Relaxed structures: amorphous Si66N34 at 2.551 g/cm³

A learned potential made each cell by melting and quenching, and DFT then relaxed it at 0 K.

A cell of the glass, at a fixed density (34 N and 66 Si atoms), relaxed in r2SCAN+rVV10:
100
Lattice="11.4892 0 0 0 11.4892 0 0 0 11.4892" pbc="T T T"
N 7.906 7.678 0.075
N 9.251 10.284 0.168
N 3.067 10.284 0.434
N 6.544 10.329 0.533
N 3.092 1.645 0.837
Si 6.56 6.779 0.835
N 5.993 1.572 0.949
Si 7.615 4.572 0.896
Si 10.955 6.098 0.953
N 0.27 1.283 1.121
N 8.86 1.459 1.203
Si 3.449 5.351 1.489
Si 1.638 2.241 1.646
Si 4.533 2.154 1.66
Si 7.393 2.39 1.676
Si 0.155 8.187 1.764
N 4.449 3.845 1.875
Si 1.212 4.638 1.895
Si 2.49 7.698 2.108
Si 3.024 9.893 2.106
Si 10.356 1.343 2.196
Si 6.424 10.258 2.303
Si 9.188 5.468 2.426
Si 6.216 8.033 2.834
N 4.491 1.388 3.244
N 10.607 2.668 3.285
N 1.876 2.033 3.38
Si 4.266 4.471 3.546
Si 4.534 11.167 3.48
N 1.025 4.583 3.747
Si 10.026 11.004 3.711
Si 7.899 6.85 3.846
Si 10.87 8.817 3.923
Si 7.764 11.46 3.924
Si 9.393 3.78 4
Si 0.596 2.912 4.146
Si 3.409 2.349 4.202
Si 7.491 2.376 4.155
Si 2.675 7.745 4.443
Si 6.037 5.552 4.625
Si 5.007 7.671 4.831
Si 1.763 5.646 4.927
N 4.555 10.836 5.254
Si 1.195 9.276 5.407
Si 9.337 7.701 5.487
N 7.466 10.757 5.515
N 10.261 11.363 5.472
N 1.622 11.028 5.56
N 0.421 2.289 5.749
N 3.361 1.803 5.83
Si 9.73 5.327 6.049
Si 3.2 0.095 6.109
Si 0.249 0.534 6.062
N 5.787 8.508 6.204
Si 5.951 10.256 6.201
Si 8.981 10.647 6.409
Si 7.01 3.11 6.575
Si 3.297 5.08 6.666
Si 0.388 5.564 6.822
N 9.089 8.92 6.828
Si 5.717 5.2 6.943
Si 3.256 2.865 7.234
Si 0.399 3.168 7.304
Si 0.884 7.939 7.445
Si 6.354 7.419 7.531
N 0.188 0.372 7.81
Si 8.957 3.864 7.845
N 8.84 0.11 7.862
N 5.946 10.901 7.875
N 3.158 11.448 7.862
N 10.298 2.719 7.992
N 1.816 2.465 8.125
Si 5.367 3.061 8.242
Si 2.632 6.656 8.323
Si 8.43 8.291 8.361
Si 1.727 0.778 8.535
Si 10.21 1.033 8.498
Si 4.473 10.813 8.849
Si 7.472 11.093 8.8
Si 4.612 7.633 9.014
N 9.649 7.51 9.323
N 7.774 9.518 9.438
Si 11.273 8.235 9.528
N 4.15 9.258 9.524
Si 5.715 4.693 9.96
Si 8.041 4.706 9.986
N 1.708 0.512 10.222
N 7.472 0.613 10.229
N 10.305 0.906 10.22
N 4.624 0.363 10.272
Si 1.529 6.965 10.501
Si 9.128 6.641 10.741
Si 3.225 8.737 10.972
Si 0.231 0.364 11.12
Si 3.135 0.369 11.186
Si 6.085 0.351 11.233
Si 8.942 0.486 11.208
Si 4.563 6.578 11.185
Si 7.84 9.375 11.195
Si 10.933 9.696 11.46

A cell of the glass, at a fixed density (34 N and 66 Si atoms), relaxed in r2SCAN+rVV10:
100
Lattice="11.4892 0 0 0 11.4892 0 0 0 11.4892" pbc="T T T"
Si 5.805 4.997 0.041
Si 8.674 7.922 0.164
Si 8.766 0.585 0.471
N 10.344 1.402 0.674
N 1.86 4.683 1.017
N 5.063 1.507 1.146
Si 6.053 11.426 1.183
Si 0.623 7.847 1.379
Si 2.21 10.358 1.388
Si 11.321 10.003 1.577
N 7.576 0.667 1.695
N 8.88 4.676 1.734
N 6.086 5.06 1.808
Si 0.771 5.611 1.953
Si 11.144 1.863 2.139
N 1.426 2.095 2.201
Si 4.084 7.508 2.174
Si 2.172 3.623 2.374
Si 7.82 7.998 2.37
Si 7.6 5.637 2.512
Si 5.772 9.27 2.599
N 3.865 3.659 2.703
Si 4.805 2.16 2.762
Si 4.644 5.264 2.79
Si 2.179 0.655 2.869
Si 9.465 3.366 2.871
Si 2.212 8.576 2.932
Si 7.822 1.538 3.194
N 1.108 4.628 3.341
N 3.731 1.023 3.449
Si 11.11 11.442 3.484
N 6.255 2.123 3.825
N 1.211 0.11 4.23
N 7.769 5.396 4.234
Si 8.82 8.867 4.335
Si 8.989 11.246 4.379
N 4.87 5.612 4.45
N 10.653 5.941 4.687
Si 9.339 4.777 4.756
Si 0.777 5.312 4.887
Si 5.478 9.899 4.905
Si 4.118 0.3 4.957
N 1.96 6.531 5.049
Si 1.312 8.157 5.113
Si 6.358 5.477 5.297
Si 10.519 7.567 5.379
Si 6.147 2.377 5.643
Si 3.616 6.285 5.574
Si 1.875 0.065 5.905
N 4.579 1.707 5.956
Si 7.347 9.141 6.128
N 6.566 3.995 6.175
N 0.87 4.334 6.329
Si 4.271 8.404 6.305
N 9.371 4.227 6.426
Si 9.337 0.214 6.596
Si 11.302 1.347 6.793
N 3.615 5.171 6.834
Si 6.267 7.263 6.827
Si 2.191 9.432 6.87
Si 10.909 3.627 7.124
Si 2.412 4.151 7.1
Si 3.422 1.323 7.169
Si 7.435 1.348 7.394
Si 7.858 4.218 7.355
Si 9.806 7.524 7.704
Si 9.073 9.74 7.781
N 2.698 2.7 7.927
N 7.806 2.836 8.349
N 4.137 0.252 8.354
Si 7.738 6.476 8.361
Si 5.777 0.495 8.96
Si 11.446 1.149 9.096
Si 1.396 9.602 9.129
Si 11.316 4.449 9.443
Si 10.691 10.441 9.421
Si 1.922 2.382 9.462
Si 3.027 11.366 9.677
Si 10.768 6.69 9.754
N 1.527 4.033 9.876
N 5.747 1.958 9.979
Si 7.288 2.74 9.998
Si 6.818 7.728 10.304
N 3 1.513 10.517
N 8.427 1.623 10.623
Si 10.08 2.165 10.619
N 2.715 6.525 10.6
Si 1.305 7.622 10.558
Si 6.09 10.22 10.585
N 10.151 3.876 10.654
N 7.3 4.291 10.88
N 5.543 6.66 10.928
Si 2.647 4.83 10.978
Si 4.494 2.253 11.125
N 9.549 6.468 11.088
Si 3.819 9.78 11.146
N 4.286 4.061 11.167
Si 4.017 7.433 11.333
Si 9.682 10.008 11.438
Si 8.963 4.838 11.47

A cell of the glass, at a fixed density (34 N and 66 Si atoms), relaxed in r2SCAN+rVV10:
100
Lattice="11.4892 0 0 0 11.4892 0 0 0 11.4892" pbc="T T T"
Si 5.541 1.475 0.137
N 9.655 2.886 0.166
Si 11.279 6.908 0.213
Si 9.524 4.597 0.539
Si 8.418 7.406 0.452
Si 2.448 8.16 0.632
Si 4.627 7.257 0.728
Si 3.642 0.191 1.166
Si 2.17 2.14 1.181
Si 10.402 1.806 1.327
Si 10.149 10.918 1.251
N 0.545 2.397 1.929
N 11.374 6.819 1.94
Si 0.748 10.219 1.902
Si 4.007 3.449 2.019
N 9.559 4.755 2.243
N 8.73 7.548 2.228
Si 6.12 2.298 2.324
N 8.752 10.533 2.371
N 9.111 1.88 2.491
Si 4.504 5.67 2.511
Si 1.03 7.997 2.473
Si 9.932 6.374 2.767
Si 4.567 10.153 2.768
N 7.092 3.632 2.973
Si 8.792 3.46 3.102
Si 8.347 0.523 3.241
Si 8.397 8.983 3.195
N 6.661 0.975 3.421
Si 2.402 10.419 3.567
Si 0.953 2.755 3.67
Si 6.147 8.605 3.963
Si 3.173 2.905 4.053
Si 6.045 4.509 4.067
Si 5.439 0.077 4.363
Si 2.107 8.24 4.447
N 10.114 6.258 4.468
Si 3.654 6.542 4.501
N 0.229 1.491 4.608
N 9.63 3.364 4.598
N 0.755 4.301 4.621
N 9.171 0.392 4.75
N 9.303 8.964 4.756
Si 1.219 0.155 5.135
Si 10.642 4.709 5.07
Si 10.108 1.785 5.195
Si 5.997 6.577 5.232
Si 2.415 4.717 5.27
Si 3.836 1.331 5.503
Si 9.828 10.468 5.503
Si 10.037 7.585 5.622
N 0.079 10.418 5.623
Si 5.961 9.883 5.961
Si 5.514 2.89 6.057
Si 0.6 8.773 6.111
N 2.402 0.641 6.364
N 10.472 4.726 6.769
N 10.207 1.864 6.915
N 2.97 4.827 6.998
Si 4.757 4.706 7.241
N 9.35 10.734 7.151
Si 9.286 5.98 7.298
Si 10.988 3.233 7.569
Si 6.744 6.202 7.601
Si 7.623 10.762 7.55
N 1.201 2.834 7.713
Si 4.283 9.427 7.7
Si 6.301 1.332 7.763
Si 1.762 1.175 7.901
Si 10.213 0.514 8.001
Si 1.893 8.746 8.077
Si 2.093 4.156 8.349
N 0.387 0.228 8.479
Si 4.554 0.012 8.76
Si 5.702 7.896 8.91
N 1.02 5.403 8.964
N 9.498 5.876 8.991
N 3.039 0.928 9.098
N 10.596 3.397 9.206
N 9.264 0.903 9.443
Si 4.722 4.335 9.5
Si 1.938 6.813 9.485
Si 0.724 10.293 9.499
N 3.127 3.58 9.636
Si 10.932 5.04 9.593
Si 6.395 2.742 9.666
N 7.921 3.531 9.718
Si 7.959 5.326 9.731
Si 8.242 10.931 9.805
Si 9.338 2.56 9.997
Si 4.239 6.482 10.055
Si 3.096 2.063 10.448
Si 10.089 9.661 10.715
Si 6.054 10.912 10.668
N 1.31 7.314 11.035
N 9.948 7.984 11.223
Si 6.364 8.54 11.175
N 10.907 5.294 11.271
N 8.224 5.694 11.468
Si 2.101 10.378 11.456

A cell of the glass, at a fixed density (34 N and 66 Si atoms), relaxed in r2SCAN+rVV10:
100
Lattice="11.4892 0 0 0 11.4892 0 0 0 11.4892" pbc="T T T"
Si 5.724 6.601 0.002
Si 0.153 7.824 0.03
N 5.005 4.962 0.054
Si 2.731 2.399 0.306
Si 7.931 2.754 0.361
Si 8.57 7.592 0.356
Si 10.238 11.268 0.44
Si 3.498 0.234 0.55
N 7.775 9.145 0.602
Si 5.836 0.474 0.669
N 6.258 2.151 0.723
Si 0.39 2.558 0.829
Si 1.758 6.237 0.757
Si 5.374 3.602 1.083
N 3.819 3.037 1.633
Si 9.756 1.776 1.67
Si 0.217 9.39 1.732
Si 0.307 4.714 1.757
N 9.153 7.179 1.961
Si 5.211 7.713 2.005
Si 7.563 4.318 2.095
Si 6.829 9.485 2.059
N 3.093 0.303 2.246
N 6.152 11.107 2.187
N 1.922 9.279 2.32
Si 9.589 5.485 2.37
Si 2.75 7.704 2.461
Si 3.402 1.887 2.842
Si 5.987 5.85 3.239
N 10.78 9.148 3.203
Si 9.291 8.275 3.286
Si 2.567 10.553 3.294
Si 8.335 2.507 3.431
N 7.939 9.397 3.401
N 1.946 2.348 3.616
Si 5.399 0.015 3.78
Si 1.559 4.06 3.755
N 4.686 1.604 3.971
N 4.13 10.294 4.138
Si 3.85 5.088 4.185
N 1.148 11.114 4.248
Si 9.486 4.312 4.387
Si 11.122 10.211 4.513
N 9.654 11.218 4.71
N 9.122 7.465 4.817
Si 8.086 10.451 4.76
Si 1.348 1.274 4.856
Si 3.076 7.165 4.907
Si 7.432 6.723 5.026
N 6.678 11.435 5.014
N 11.318 1.797 5.524
Si 4.217 2.27 5.504
Si 11.391 3.63 5.486
N 4.228 4.01 5.502
Si 4.269 9.163 5.493
Si 9.885 0.89 5.992
N 2.679 1.536 5.983
N 11.056 9.262 6.004
Si 8.175 4.937 6.244
Si 9.609 8.322 6.231
N 8.41 1.724 6.379
Si 6.445 8.359 6.384
N 8.137 9.483 6.401
Si 6.803 0.984 6.452
N 5.368 1.906 6.731
Si 2.162 6.087 6.924
Si 4.326 4.93 7.032
N 1.488 10.89 7.252
Si 3.032 9.918 7.363
Si 11.402 10.253 7.433
N 10.02 11.355 7.447
Si 8.696 3.059 7.492
Si 2.177 0.999 7.552
Si 10.922 4.049 7.704
N 9.653 7.57 7.79
N 7.049 0.061 7.928
Si 5.972 6.472 7.919
Si 8.458 10.589 7.864
Si 9.423 5.856 7.985
Si 4.868 2.879 8.211
Si 2.642 7.888 8.392
Si 0.828 2.501 8.783
Si 3.84 0.009 8.877
N 11.299 9.378 8.893
Si 9.868 8.524 9.247
Si 6.123 0.574 9.307
N 6.078 2.329 9.31
N 8.561 9.677 9.33
Si 7.566 3.242 9.543
Si 7.611 5.627 9.485
Si 4.455 7.139 9.574
Si 2.862 3.305 9.669
Si 1.22 8.96 9.835
Si 2.117 11.024 10.431
Si 0.204 1.049 10.513
Si 3.451 5.324 10.669
N 9.983 7.735 10.797
N 6.82 11.413 10.784
Si 8.225 10.37 10.928
N 7.447 6.521 11.046

A cell of the glass, at a fixed density (34 N and 66 Si atoms), relaxed in r2SCAN+rVV10:
100
Lattice="11.4892 0 0 0 11.4892 0 0 0 11.4892" pbc="T T T"
Si 1.369 7.838 0.018
Si 9.297 9.427 0.057
Si 7.039 9.114 0.428
Si 3.081 10.946 0.411
Si 4.574 6.549 0.571
Si 8.797 1.151 0.942
Si 9.81 4.975 0.903
Si 0.818 11.375 0.851
Si 1.006 2.173 1.013
Si 6.953 6.885 1.003
Si 10.351 2.791 1.553
Si 4.609 2.53 1.876
Si 9.793 10.675 1.933
Si 6.153 10.454 2.231
Si 4.154 0.249 2.346
Si 0.996 7.487 2.26
N 0.003 10.695 2.263
Si 2.393 3.026 2.61
Si 4.105 5.945 2.728
Si 1.899 5.372 3.009
Si 8.315 6.573 2.957
Si 8.062 0.09 3.128
Si 8.644 2.37 3.106
Si 5.918 8.303 3.094
N 1.776 8.779 3.244
N 4.414 7.532 3.414
Si 5.404 4.103 3.455
Si 10.514 7.52 3.659
Si 0.581 9.961 3.733
Si 7.675 4.434 3.879
N 7.25 7.708 3.99
Si 3.109 8.326 4.24
N 10.621 9.197 4.391
Si 3.189 11.226 4.523
Si 3.223 2.574 4.84
N 3.992 9.707 4.797
N 1.451 11.004 4.842
N 4.645 3.596 4.943
N 11.016 6.515 5.02
Si 1.25 6.097 5.095
N 2.416 7.384 5.512
N 3.7 0.998 5.6
Si 7.424 8.012 5.689
Si 9.936 9.616 5.966
N 8.172 9.568 6.089
Si 7.593 4.989 6.207
N 8.327 6.602 6.241
Si 4.817 9.434 6.28
N 1.359 5.033 6.409
N 5.857 8.051 6.447
N 10.538 11.179 6.426
Si 0.805 11.456 6.449
Si 10.034 6.703 6.474
Si 2.143 3.545 6.574
Si 5.021 3.805 6.618
N 5.707 10.861 6.669
N 6.001 5.229 6.873
Si 4.769 0.822 7.002
N 10.381 8.321 7.046
N 5.745 2.271 7.096
N 8.098 0.784 7.237
N 8.197 3.718 7.237
Si 2.719 7.595 7.21
Si 7.343 10.687 7.203
N 3.495 9.156 7.328
N 3.577 3.842 7.534
Si 9.793 0.798 7.566
Si 0.786 2.047 7.567
N 10.517 2.408 7.588
N 10.434 5.449 7.587
Si 5.558 6.766 7.623
Si 7.318 2.27 7.769
Si 0.647 5.557 7.887
N 3.873 6.568 7.974
N 1.215 7.213 8.007
Si 9.708 3.921 8.073
Si 0.023 8.433 8.352
N 4.041 0.342 8.539
Si 1.226 10.38 8.549
Si 3.513 10.141 8.74
Si 3.474 5.057 8.78
N 7.34 10.185 8.908
N 6.514 7.275 9.053
N 9.93 0.134 9.177
Si 1.357 4.462 9.732
Si 6.305 8.945 9.69
N 4.565 9.255 9.818
Si 1.356 2.104 9.919
Si 11.484 0.151 10.045
Si 8.536 10.986 9.991
Si 3.529 1.141 10.058
Si 7.323 2.363 10.198
Si 7.006 5.98 10.193
Si 8.795 4.307 10.313
Si 4.96 4.873 10.48
Si 10.757 7.89 10.486
N 7.933 0.866 10.945
Si 5.117 2.64 11.063
Si 0.209 5.813 11.25
Si 3.68 8.702 11.262

A cell of the glass, at a fixed density (34 N and 66 Si atoms), relaxed in r2SCAN+rVV10:
100
Lattice="11.4892 0 0 0 11.4892 0 0 0 11.4892" pbc="T T T"
N 1.313 5.107 0.114
N 8.531 6.467 0.172
N 4.076 6.678 0.176
Si 7.15 5.432 0.295
Si 2.712 4.025 0.366
Si 8.243 3.405 0.47
Si 1.101 6.837 0.618
Si 3.554 10.005 0.606
Si 1.61 11.291 0.73
Si 2.707 1.764 1.214
Si 5.174 1.613 1.26
N 10.039 8.398 1.381
Si 6.847 9.25 1.447
Si 8.532 7.675 1.453
N 3.675 4.406 1.744
N 6.128 5.869 1.702
Si 4.381 5.968 1.692
Si 9.528 0.393 1.862
Si 9.821 2.732 2.155
N 1 7.337 2.315
Si 0.119 10.776 2.44
N 5.675 8.445 2.566
Si 11.175 8.484 2.637
N 5.436 2.489 2.732
Si 7.506 11.082 2.821
Si 4.363 9.604 2.869
N 2.721 2.074 2.964
Si 6.489 6.927 3.039
Si 3.924 3.321 3.078
N 8.192 7.129 3.082
N 3.695 6.595 3.208
Si 2.248 7.502 3.518
N 2.793 9.163 3.604
Si 6.415 1.523 3.832
Si 8.736 2.315 4.229
N 10.488 8.125 4.203
Si 1.696 10.433 4.194
Si 2.928 0.965 4.334
N 6.062 6.156 4.535
Si 8.79 7.994 4.467
Si 4.942 11.258 4.506
N 3.885 4.156 4.575
Si 4.379 5.82 4.606
N 1.451 7.134 5.033
Si 7.812 10.096 4.97
Si 9.376 0.346 5.39
Si 0.133 8.147 5.501
N 0.814 9.765 5.566
N 2.579 1.974 5.705
Si 7.195 5.796 5.834
N 8.383 7.042 5.871
Si 6.36 2.523 5.989
Si 3.027 3.612 5.992
Si 8.313 3.781 5.983
N 3.774 6.307 6.117
N 1.542 4.538 6.333
Si 11.365 11.054 6.288
Si 2.053 6.226 6.352
Si 5.85 10.311 6.635
Si 1.369 1.359 6.834
N 10.872 7.539 6.974
N 6.311 5.794 7.336
Si 9.174 7.493 7.314
Si 4.614 5.606 7.446
Si 0.626 3.512 7.47
N 3.912 4.006 7.527
Si 6.596 0.857 7.581
Si 8.948 0.986 7.691
N 8.7 9.096 7.745
Si 9.718 3.303 7.853
N 1.852 7.058 7.863
Si 9.934 10.278 8.046
Si 3.883 9.997 8.148
Si 7.038 8.984 8.403
Si 0.304 7.362 8.453
Si 2.567 0.471 8.588
N 8.66 6.53 8.721
Si 6.892 6.6 8.799
Si 3.101 7.837 8.822
N 4.28 6.545 8.853
Si 3.178 3.449 9.023
N 1.438 3.779 9.042
N 3.616 1.78 9.173
Si 5.271 1.239 9.487
N 11.157 6.069 9.456
Si 11.459 9.451 9.597
Si 10.177 1.038 9.917
Si 0.839 0.02 10.062
Si 9.899 3.359 10.24
Si 0.405 4.653 10.159
Si 9.569 6.665 10.205
Si 4.866 10.581 10.233
Si 4.617 5.747 10.329
N 6.339 5.709 10.251
N 3.772 4.239 10.438
Si 6.995 9.778 10.622
Si 8.502 0.036 11.203
Si 6.842 1.732 11.202
Si 2.904 7.917 11.224
Si 10.82 8.158 11.34
